Relaxed crystal structures

NaLiAl2Te4 (Pc), relaxed in r2SCAN:
{"group": "Pn", "cell": {"a": 7.279, "b": 7.535, "c": 9.498, "beta": 90.23}, "sites": [["Al", "2a", 0, 0.8228, 0.126], ["Al", "2a", 0.0003, 0.3149, 0.374], ["Li", "2a", 0.4942, 0.1633, 0.1188], ["Na", "2a", 0.4883, 0.6663, 0.3813], ["Te", "2a", 0.8762, 0.1492, 0.1514], ["Te", "2a", 0.9092, 0.6535, 0.3593], ["Te", "2a", 0.3605, 0.8194, 0.1033], ["Te", "2a", 0.36, 0.2813, 0.3845]]}

Na3LiAl4Te8 (P-4), relaxed in r2SCAN:
{"group": "P-4", "cell": {"a": 6.956, "c": 10.996}, "sites": [["Li", "1a", 0, 0, 0], ["Na", "1d", 0.5, 0.5, 0.5], ["Na", "2g", 0, 0.5, 0.2423], ["Al", "1b", 0, 0, 0.5], ["Al", "1c", 0.5, 0.5, 0], ["Al", "2g", 0, 0.5, 0.753], ["Te", "4h", 0.2957, 0.2403, 0.1167], ["Te", "4h", 0.8013, 0.7498, 0.6266]]}

LiMg2AlTe4 (I-42m), relaxed in r2SCAN:
{"group": "I-42m", "cell": {"a": 6.441, "c": 12.362}, "sites": [["Al", "2a", 0, 0, 0], ["Li", "2b", 0, 0, 0.5], ["Mg", "4d", 0, 0.5, 0.25], ["Te", "8i", 0.239, 0.239, 0.1192]]}

LiMg3AlTe5 (C222), relaxed in r2SCAN:
{"group": "C222", "cell": {"a": 6.366, "b": 31.294, "c": 6.483}, "sites": [["Mg", "2a", 0, 0, 0], ["Mg", "2c", 0.5, 0, 0.5], ["Mg", "4h", 0, 0.1032, 0.5], ["Mg", "4g", 0, 0.6053, 0], ["Al", "4g", 0, 0.2031, 0], ["Li", "4h", 0, 0.7034, 0.5], ["Te", "8l", 0.2535, 0.0521, 0.25], ["Te", "8l", 0.2375, 0.1564, 0.7546], ["Te", "4k", 0.25, 0.25, 0.233]]}

LiBe2AlTe4 (I-42m), relaxed in r2SCAN:
{"group": "I-42m", "cell": {"a": 5.9, "c": 11.903}, "sites": [["Al", "2a", 0, 0, 0], ["Li", "2b", 0, 0, 0.5], ["Be", "4d", 0, 0.5, 0.25], ["Te", "8i", 0.2478, 0.2478, 0.1358]]}
